Relaxed crystal structures

Ba3Y2WO9 (P-3m1), relaxed in r2SCAN:
{"group": "P-3m1", "cell": {"a": 6.041, "c": 7.373}, "sites": [["Ba", "1a", 0, 0, 0], ["Ba", "2d", "1/3", "2/3", 0.3136], ["W", "1b", 0, 0, 0.5], ["Y", "2d", "1/3", "2/3", 0.8285], ["O", "3e", 0.5, 0, 0], ["O", "6i", 0.1511, 0.8489, 0.6496]]}

Ba3WB2O9 (P1), relaxed in r2SCAN:
{"group": "P1", "cell": {"a": 6.325, "b": 6.476, "c": 8.137, "alpha": 115.67, "beta": 115.66, "gamma": 50.26}, "sites": [["Ba", "1a", 0.956, 0.956, 0.974], ["Ba", "1a", 0.7773, 0.7933, 0.3069], ["Ba", "1a", 0.1619, 0.1904, 0.5629], ["W", "1a", 0.5254, 0.557, 0.7498], ["B", "1a", 0.2545, 0.2245, 0.0564], ["B", "1a", 0.4619, 0.483, 0.2362], ["O", "1a", 0.5971, 0.5349, -0.0186], ["O", "1a", 0.7197, 0.6426, 0.7127], ["O", "1a", 0.1649, 0.6679, 0.6299], ["O", "1a", 0.682, 0.1987, 0.6409], ["O", "1a", 0.217, 0.2053, 0.1998], ["O", "1a", 0.2982, 0.0371, 0.8897], ["O", "1a", 0.2396, 0.4664, 0.0837], ["O", "1a", 0.3935, 0.7415, 0.3262], ["O", "1a", 0.7134, 0.2414, 0.2692]]}

Ba3WB2O9 (R3m), relaxed in r2SCAN:
{"group": "R3m", "cell": {"a": 5.44, "c": 24.123}, "sites": [["Ba", "3a", 0, 0, 0], ["Ba", "3a", 0, 0, 0.1738], ["Ba", "3a", 0, 0, 0.4062], ["W", "3a", 0, 0, 0.5966], ["B", "3a", 0, 0, 0.7511], ["B", "3a", 0, 0, 0.8727], ["O", "9b", 0.1469, 0.8531, 0.7513], ["O", "9b", 0.1701, 0.8299, 0.2997], ["O", "9b", 0.1851, 0.8149, 0.5401]]}

Ba3MoB2O9 (P1), relaxed in r2SCAN:
{"group": "P1", "cell": {"a": 6.292, "b": 6.534, "c": 8.011, "alpha": 113.93, "beta": 115.03, "gamma": 50.49}, "sites": [["Ba", "1a", 0.956, 0.956, 0.974], ["Ba", "1a", 0.7594, 0.7961, 0.2968], ["Ba", "1a", 0.1546, 0.1798, 0.5574], ["Mo", "1a", 0.523, 0.5353, 0.7387], ["B", "1a", 0.2282, 0.2477, 0.0645], ["B", "1a", 0.4503, 0.4872, 0.2395], ["O", "1a", 0.5742, 0.536, 0.9735], ["O", "1a", 0.7083, 0.6367, 0.7118], ["O", "1a", 0.1584, 0.6777, 0.6242], ["O", "1a", 0.6693, 0.1884, 0.6354], ["O", "1a", 0.1925, 0.2187, 0.2082], ["O", "1a", 0.2687, 0.0738, 0.8981], ["O", "1a", 0.2124, 0.4895, 0.0976], ["O", "1a", 0.396, 0.7361, 0.3266], ["O", "1a", 0.6982, 0.2428, 0.268]]}

Ba3MoB2O9 (P1), relaxed in PBE:
{"group": "P1", "cell": {"a": 5.122, "b": 5.134, "c": 10.605, "alpha": 90.47, "beta": 90.77, "gamma": 66.82}, "sites": [["Ba", "1a", 0, 0, 0], ["Ba", "1a", 0.2782, 0.3535, 0.2785], ["Ba", "1a", 0.6564, 0.7272, 0.7146], ["Mo", "1a", 0.9892, 0.0196, 0.4977], ["B", "1a", 0.6033, 0.6365, 0.0993], ["B", "1a", 0.3696, 0.3904, 0.9046], ["O", "1a", 0.4981, 0.4723, 0.0142], ["O", "1a", 0.8891, 0.561, 1.0986], ["O", "1a", 0.4458, 0.1055, -0.1073], ["O", "1a", 0.4067, 0.8261, 0.1758], ["O", "1a", 0.2012, 0.5994, 0.826], ["O", "1a", 0.8301, 0.2031, 0.356], ["O", "1a", 0.8084, 0.1758, 0.6395], ["O", "1a", 0.3418, 1.0019, 0.5031], ["O", "1a", 0.0069, 0.668, 0.493]]}

Ba3WB2O9 (Cm), relaxed in r2SCAN:
{"group": "Cm", "cell": {"a": 10.733, "b": 5.421, "c": 8.306, "beta": 117.64}, "sites": [["Ba", "2a", 0, 0, 0], ["Ba", "2a", 0.1665, 0, 0.6806], ["Ba", "2a", 0.3993, 0, 0.3056], ["W", "2a", 0.7676, 0, 0.4606], ["B", "2a", 0.4671, 0, 0.7473], ["B", "2a", 0.7118, 0, 0.9864], ["O", "2a", 0.5627, 0, 0.9353], ["O", "2a", 0.6956, 0, 0.6253], ["O", "2a", 0.9159, 0, 0.4048], ["O", "4b", 0.1659, 0.2504, 0.3216], ["O", "4b", 0.2731, 0.2764, 0.0039], ["O", "4b", 0.4192, 0.2225, 0.6675]]}

Ba3MoB2O9 (Cm), relaxed in r2SCAN:
{"group": "Cm", "cell": {"a": 10.657, "b": 5.459, "c": 8.223, "beta": 117.05}, "sites": [["Ba", "2a", 0, 0, 0], ["Ba", "2a", 0.1711, 0, 0.6842], ["Ba", "2a", 0.4016, 0, 0.3128], ["Mo", "2a", 0.7704, 0, 0.4651], ["B", "2a", 0.4755, 0, 0.7558], ["B", "2a", 0.7138, 0, 0.9968], ["O", "2a", 0.5645, 0, 0.9476], ["O", "2a", 0.7138, 0, 0.6447], ["O", "2a", 0.9167, 0, 0.4063], ["O", "4b", 0.1679, 0.2505, 0.3333], ["O", "4b", 0.2748, 0.2775, 0.0125], ["O", "4b", 0.4315, 0.2203, 0.6738]]}

Ba3WB2O9 (Cm), relaxed in r2SCAN:
{"group": "Cm", "cell": {"a": 10.715, "b": 5.424, "c": 7.846, "beta": 81.93}, "sites": [["Ba", "2a", 0.578, 0, 0.955], ["Ba", "2a", 0.8755, 0, 0.6481], ["Ba", "2a", 0.2768, 0, 0.2902], ["W", "2a", 0.5808, 0, 0.4208], ["B", "2a", 0.1418, 0, 0.6949], ["B", "2a", 0.2884, 0, 0.9135], ["O", "2a", 0.1616, 0, 0.8681], ["O", "2a", 0.4231, 0, 0.5574], ["O", "2a", 0.7556, 0, 0.385], ["O", "4b", 0.0559, 0.2572, 0.2758], ["O", "4b", 0.3379, 0.2205, 0.9447], ["O", "4b", 0.125, 0.2222, 0.6217]]}
